Relaxed surfaces of NiTiY3Al3O12 (Ia-3)

Miller indices refer to the conventional cell with roughly a = 12.2 Å. A slab's termination, or an adsorbate's site, needn't be the most stable one. Unless it was free, the lattice is the bulk crystal's, which may come from another functional.

A (110) slab (24 Al, 8 Ni, 96 O, 8 Ti and 24 Y atoms, net moment 16 μB), relaxed in r2SCAN with the first 92 atoms held:
160
Lattice="10.5437 0 0 -3.5146 9.9407 0 0 0 33.3232" pbc="T T F"
O 4.354 7.661 11.868
O 2.257 1.392 12.039
O -0.447 8.676 11.954
O 5.267 2.827 12.521
Al 4.394 4.348 12.513
Al 7.909 5.591 12.516
Y -2.598 9.293 12.468
Y 4.431 0.595 12.561
O 6.887 7.053 12.551
O 0.142 3.184 12.722
O -0.909 5.756 12.785
O 1.762 6.7 12.76
O 2.675 4.08 12.907
O 6.582 0.458 13.352
O 5.772 9.346 13.419
Ti 1.757 2.485 13.59
Ni 7.029 2.485 13.59
Ni 0 7.456 13.59
Ti 5.272 7.456 13.59
O 7.476 4.512 13.829
O 4.772 5.565 13.762
O 0.839 0.89 14.273
O -1.762 8.211 14.421
O 0.909 9.156 14.396
O 3.373 1.786 14.459
Y -0.916 4.376 14.62
O 3.656 7.858 14.63
Al 9.664 0.622 14.668
O 8.791 2.144 14.66
Y 2.598 5.618 14.713
Al 2.635 9.32 14.665
O 1.257 3.579 15.142
O 0.447 6.235 15.227
O 6.19 7.25 15.313
O 6.12 2.638 15.465
Al 4.394 2.487 15.743
Y 6.113 4.917 15.743
Al -2.635 7.457 15.743
Y -0.916 9.887 15.743
O 3.962 4.164 16.02
O 8.286 5.767 16.172
O 9.244 0.015 16.259
O 2.955 9.834 16.343
Y 7.946 1.837 16.773
Al 0.88 3.106 16.82
O 2.605 6.518 16.825
Al 0.88 6.833 16.817
O -0.839 3.581 16.855
Y 4.431 8.05 16.865
O 4.074 1.29 17.026
O 1.3 1.424 17.09
O -2.215 8.531 17.064
O 0.56 8.544 17.212
O 7.171 3.869 17.724
O 5.277 6.067 17.656
Ni 0 0 17.895
Ti 5.272 0 17.895
Ti -1.757 4.97 17.895
Ni 3.515 4.97 17.895
O 1.752 3.873 18.134
O -0.142 6.072 18.066
O 6.47 1.397 18.578
O 9.244 1.41 18.726
O 5.73 8.517 18.7
O 2.955 8.651 18.763
Y 2.598 1.891 18.925
O 7.868 6.359 18.935
Al 6.149 3.107 18.972
O 4.424 3.423 18.964
Al 6.149 6.835 18.97
Y -0.916 8.104 19.017
O 4.074 0.107 19.446
O -2.215 9.926 19.531
O -1.257 4.173 19.618
O 3.068 5.777 19.77
Y 7.946 0.053 20.047
Al 9.664 2.484 20.047
Y 0.916 5.024 20.047
Al 2.635 7.454 20.047
O 0.909 7.303 20.324
O 0.839 2.691 20.477
O 6.582 3.706 20.563
O 5.772 6.362 20.648
Al 4.394 0.621 21.125
Y 4.431 4.322 21.077
O -1.762 7.797 21.13
Al -2.635 9.319 21.122
O 3.373 2.083 21.16
Y 7.946 5.565 21.169
O 3.656 8.155 21.331
O 6.12 0.785 21.394
O 8.791 1.73 21.369
O 2.128 4.898 7.831
O -0.543 5.007 7.754
O 9.671 1.483 8.028
O 2.571 8.63 8.088
Y 0.985 6.611 8.229
Y 0.781 3.192 8.338
Al 8.114 1.92 8.472
O 7.608 6.365 8.542
Al 4.141 8.086 8.515
O 7.568 3.527 8.635
O 4.617 6.476 8.602
Ti 8.695 5.12 9.04
O 1.618 1.234 9.086
O 0.206 8.812 9.123
Ni 0.007 0.145 9.335
O 6.842 1.075 9.31
Ni 3.411 5.059 9.324
Ti 1.706 9.814 9.392
O 5.259 8.946 9.501
O -0.504 6.392 9.997
O -0.53 3.626 10.136
O 2.214 6.454 10.134
O 4.346 1.408 10.194
O 2.246 3.594 10.15
Y 6.22 6.808 10.168
Al 2.604 1.892 10.338
Al -0.898 8.086 10.33
O -2.607 8.504 10.344
Y 6.266 3.194 10.484
O 4.804 4.877 10.865
O 7.566 5.045 10.877
O 2.277 9.144 11.018
O 10.072 0.812 11.193
Al -0.864 2.507 11.434
Y 0.846 5.031 11.414
Y 8.001 0.023 11.511
Al 2.652 7.438 11.492
O 7.944 2.297 11.708
O 6.218 9.077 21.58
O -0.441 5.365 21.973
O 2.209 4.431 22.107
Ni 7.03 2.406 22.212
O 1.329 0.593 22.335
Ti 1.799 2.442 22.315
Ni 0.033 7.433 22.269
Ti 5.196 7.575 22.297
O 0.458 9.418 22.359
O 5.272 3.15 22.958
Al -0.869 4.073 23.017
Al 2.62 5.833 23.043
O 4.351 5.822 22.97
O 7.974 4.163 23.133
O 6.84 6.704 23.216
Y 9.519 0.66 23.392
O 0.12 2.759 23.386
O 1.763 7.213 23.408
Y 2.647 9.476 23.39
O 4.753 8.529 23.713
O 7.526 1.212 23.754
O 2.78 2.251 23.867
O -1.022 7.653 24.014
Al -2.701 7.811 24.037
Y -0.774 9.893 24.111
Y 6.028 4.741 24.183
Al 4.5 2.38 24.428
O -3.05 9.364 24.626
O 4.721 0.661 24.72
O 4.936 3.643 25.523

A (110) slab (24 Al, 8 Ni, 96 O, 8 Ti and 24 Y atoms, net moment 16 μB), relaxed in r2SCAN with the first 80 atoms held:
160
Lattice="10.5437 0 0 -3.5146 9.9407 0 0 0 32.3954" pbc="T T F"
O 9.244 1.41 11.98
O 5.73 8.517 11.954
O 2.955 8.651 12.018
Y 2.598 1.891 12.179
Al 6.149 3.107 12.226
O 4.424 3.423 12.219
O 7.868 6.359 12.189
Al 6.149 6.835 12.224
Y -0.916 8.104 12.271
O 4.074 0.107 12.701
O -2.215 9.926 12.785
O -1.257 4.173 12.872
O 3.068 5.777 13.024
Y 7.946 0.053 13.301
Al 9.664 2.484 13.301
Y 0.916 5.024 13.301
Al 2.635 7.454 13.301
O 0.909 7.303 13.579
O 0.839 2.691 13.731
O 6.582 3.706 13.817
O 5.772 6.362 13.902
Y 4.431 4.322 14.331
Al 4.394 0.621 14.379
O 3.373 2.083 14.414
Y 7.946 5.565 14.424
O -1.762 7.797 14.384
Al -2.635 9.319 14.376
O 6.12 0.785 14.648
O 8.791 1.73 14.623
O 3.656 8.155 14.585
O 6.19 9.05 14.77
O -0.447 5.428 15.215
O 2.257 4.376 15.282
Ti 1.757 2.485 15.454
Ni 7.029 2.485 15.454
Ni 0 7.456 15.454
Ti 5.272 7.456 15.454
O 1.257 0.595 15.625
O 0.447 9.483 15.692
O 4.354 5.861 16.137
O 5.267 3.241 16.284
O 7.939 4.185 16.259
O 6.887 6.756 16.322
O 0.142 2.888 16.493
Al -0.88 4.35 16.528
Al 2.635 5.592 16.531
O 1.762 7.114 16.523
Y 2.598 9.346 16.483
Y 9.627 0.648 16.576
O 4.772 8.549 17.005
O 7.476 1.265 17.09
O 2.675 2.279 17.176
O -0.909 7.608 17.328
Al 4.394 2.487 17.606
Y 6.113 4.917 17.606
Al -2.635 7.457 17.606
Y -0.916 9.887 17.606
O -3.068 9.134 17.883
O 4.772 0.797 18.035
O 2.215 4.985 18.122
O -0.56 4.863 18.206
Y 0.916 6.808 18.636
O 9.634 1.547 18.688
Al 7.909 1.863 18.681
Y 0.916 3.08 18.728
Al 4.394 8.076 18.683
O 2.675 8.552 18.718
O 4.814 3.561 18.927
O 7.589 6.26 18.889
O 4.814 6.394 18.953
O 7.589 3.573 19.075
O 1.762 1.097 19.519
O 0.142 8.839 19.587
Ni 0 0 19.758
Ti 5.272 0 19.758
Ti -1.757 4.97 19.758
Ni 3.515 4.97 19.758
O 6.887 1.102 19.929
O 5.267 8.844 19.997
O -0.56 6.368 20.441
O 0.813 9.098 7.389
O 3.391 1.858 7.796
O 3.354 7.583 7.872
O 9.438 2.091 8.045
Al 2.322 8.924 8.026
O -2.717 9.231 7.96
Y -0.806 4.429 8.07
Y 2.549 5.52 8.155
O 1.191 3.793 8.366
O 0.427 6.256 8.436
Y 2.869 0.027 8.643
Al -0.188 0.663 8.562
O 6.219 2.804 8.79
O 6.05 7.109 8.791
Al 4.462 2.534 8.918
Al 7.646 7.733 9.023
O 4.024 4.264 9.212
O 8.296 5.823 9.269
Y 6.123 4.998 9.388
O 2.874 9.805 9.47
O 5.634 9.876 9.617
O 0.988 1.333 9.879
Y 7.927 1.814 9.876
Al 0.875 3.088 9.924
Al 0.808 6.842 10.039
Y 4.405 8.008 10.004
O -0.835 3.664 10.134
O 2.507 6.406 10.162
O 4.074 1.355 10.319
O -2.168 8.471 10.42
O 0.602 8.557 10.408
O 7.209 3.916 11.05
Ti 5.256 0.025 11.127
O 5.157 6.018 11.072
Ni 3.457 4.93 11.19
Ti -1.73 5.003 11.178
Ni 7 9.873 11.206
O 1.736 3.722 11.316
O -0.142 6.083 11.337
O 6.487 1.408 11.776
O 2.256 3.554 20.536
O -0.519 3.687 20.643
O 2.212 6.304 20.566
Al 2.711 1.888 20.739
Y 6.164 6.851 20.731
O 4.402 1.375 20.783
Al -0.922 8.072 20.844
Y 6.051 3.178 20.919
O -2.627 8.445 20.881
O 7.597 5.078 21.252
O 2.202 9.09 21.441
O 10.048 0.802 21.627
O 4.864 4.961 21.57
Al 2.596 7.411 21.845
Al 9.649 2.488 21.889
Y 7.912 0.042 21.988
Y 1.032 4.899 22.018
O 7.93 2.379 22.167
O 4.323 7.637 22.214
O 2.283 1.323 22.321
O -0.565 8.608 22.549
Y 4.496 0.44 22.944
Al 7.775 5.335 23.027
Y -2.735 9.517 23.005
O 4.917 2.626 23.073
O 1.589 6.804 23.125
O 6.996 6.981 23.071
O 0.23 2.983 23.16
Al 4.633 4.439 23.34
O -1.052 5.482 23.328
O 2.785 4.006 23.509
O 6.492 0.481 23.646
Ni -0.196 7.065 23.559
Ti 1.852 2.426 23.778
Ni 6.734 2.39 23.754
O 6.608 4.309 23.791
Ti 5.33 7.402 23.757
O 5.763 9.194 23.879
O 4.6 5.933 24.417
O 1.84 0.915 24.702

A (100) slab (24 Al, 8 Ni, 96 O, 8 Ti and 24 Y atoms, net moment 14.2 μB), relaxed in r2SCAN with the first 64 atoms held:
160
Lattice="12.1748 0 0 0 12.1748 0 0 0 27.4748" pbc="T T F"
O 8.769 1.211 11.61
O 3.406 4.876 11.61
O 9.493 7.299 11.61
O 2.682 10.963 11.61
O 4.876 2.44 11.852
O 7.299 3.648 11.852
O 1.211 8.527 11.852
O 10.963 9.735 11.852
Al 1.52 0 12.214
Y 4.631 0 12.214
Al 7.607 0 12.214
Y 10.718 0 12.214
Ti 3.044 3.044 12.214
Ti 9.131 3.044 12.214
Y 1.456 6.087 12.214
Al 4.567 6.087 12.214
Y 7.544 6.087 12.214
Al 10.655 6.087 12.214
Ti 3.044 9.131 12.214
Ti 9.131 9.131 12.214
O 10.963 2.44 12.576
O 1.211 3.648 12.576
O 7.299 8.527 12.576
O 4.876 9.735 12.576
O 2.682 1.211 12.818
O 9.493 4.876 12.818
O 3.406 7.299 12.818
O 8.769 10.963 12.818
O 6.488 0.738 13.344
O 5.687 5.349 13.344
O 11.774 6.826 13.344
O 0.401 11.436 13.344
Al 0 3.044 13.737
Al 6.087 9.131 13.737
Y 6.087 3.044 13.801
Y 0 9.131 13.801
O 8.527 2.682 14.046
O 3.648 3.406 14.046
O 9.735 8.769 14.046
O 2.44 9.493 14.046
O 10.262 0.401 14.519
O 1.913 5.687 14.519
O 8.001 6.488 14.519
O 4.174 11.774 14.519
O 0.738 1.913 14.857
O 11.436 4.174 14.857
O 5.349 8.001 14.857
O 6.826 10.262 14.857
Ni 0 0 15.257
Ni 6.087 0 15.257
Y 3.044 1.456 15.257
Al 9.131 1.52 15.257
Al 3.044 4.567 15.257
Y 9.131 4.631 15.257
Ni 0 6.087 15.257
Ni 6.087 6.087 15.257
Y 3.044 7.544 15.257
Al 9.131 7.607 15.257
Al 3.044 10.655 15.257
Y 9.131 10.718 15.257
O 5.349 1.913 15.658
O 6.826 4.174 15.658
O 0.738 8.001 15.658
O 11.436 10.262 15.658
Al 6.087 9.131 7.598
Y 6.087 3.044 7.916
Y 0 9.131 7.918
O 3.93 2.654 8.025
O 8.245 3.433 8.025
O 2.194 8.795 8.033
O 9.981 9.468 8.033
O 4.215 6.504 8.512
O 7.96 11.759 8.512
O 1.878 0.356 8.569
O 10.296 5.731 8.569
O 6.904 8.015 8.638
O 5.271 10.247 8.638
O 11.231 1.771 8.887
O 0.944 4.316 8.887
Al 3.107 1.507 9.094
Al 9.068 4.581 9.094
Al 3.009 7.635 9.112
Al 9.166 10.627 9.112
Y 9.106 1.484 9.232
Y 3.068 4.603 9.232
Y 9.258 7.555 9.248
Y 2.916 10.708 9.248
Ni 12.144 0.136 9.282
Ni 0.031 5.951 9.282
Ni 6.045 6.221 9.27
Ni 6.13 12.041 9.27
O 6.639 1.82 9.58
O 5.536 4.267 9.58
O 11.608 7.922 9.579
O 0.567 10.34 9.579
O 4.225 0.309 9.836
O 7.95 5.779 9.836
O 1.911 6.522 9.917
O 10.264 11.74 9.917
O 2.529 2.631 10.378
Y 0 3.044 10.39
O 9.646 3.456 10.378
O 3.656 8.782 10.37
O 8.519 9.48 10.37
Y 6.087 9.131 10.637
Al 6.087 3.044 10.738
Al 0 9.131 10.745
O 0.404 0.736 11.105
O 11.771 5.352 11.105
O 5.691 6.873 11.108
O 6.484 11.389 11.108
O 8.054 0.346 16.016
O 4.12 5.742 16.016
O 10.247 6.435 15.971
O 1.928 11.827 15.971
O 9.729 2.706 16.404
O 2.446 3.381 16.404
O 8.695 8.84 16.453
O 3.48 9.423 16.453
Y 0 3.044 16.719
Al 6.087 3.044 16.808
Al 0 9.131 16.881
Y 6.087 9.131 16.902
O 6.571 6.825 17.074
O 5.604 11.438 17.074
O 11.753 0.71 17.251
O 0.422 5.378 17.251
O 7.322 2.378 17.808
O 4.853 3.709 17.808
O 3.448 1.167 17.868
O 8.727 4.921 17.868
O 11.018 8.328 17.929
O 1.157 9.934 17.929
Ti 9.029 2.985 18.126
Ti 3.146 3.103 18.126
Y 10.676 6.122 18.227
Y 1.499 12.14 18.227
Ti 2.955 9.103 18.284
Ti 9.219 9.16 18.284
Y 7.522 0.02 18.376
Y 4.653 6.067 18.376
Al 7.586 6.23 18.428
O 4.625 8.367 18.439
O 7.55 9.895 18.439
Al 4.589 12.032 18.428
O 2.209 7.292 18.505
O 9.966 10.97 18.505
O 1.346 2.602 18.565
O 10.829 3.485 18.565
Al 10.74 0.431 18.74
Al 1.435 5.656 18.74
O 8.851 7.396 18.916
O 3.324 10.866 18.916
O 9.266 1.359 18.984
O 2.909 4.729 18.984
O 5.816 0.325 19.509
O 6.358 5.763 19.509
Al 0 3.044 19.636
O 11.878 1.22 19.88
O 0.297 4.867 19.88
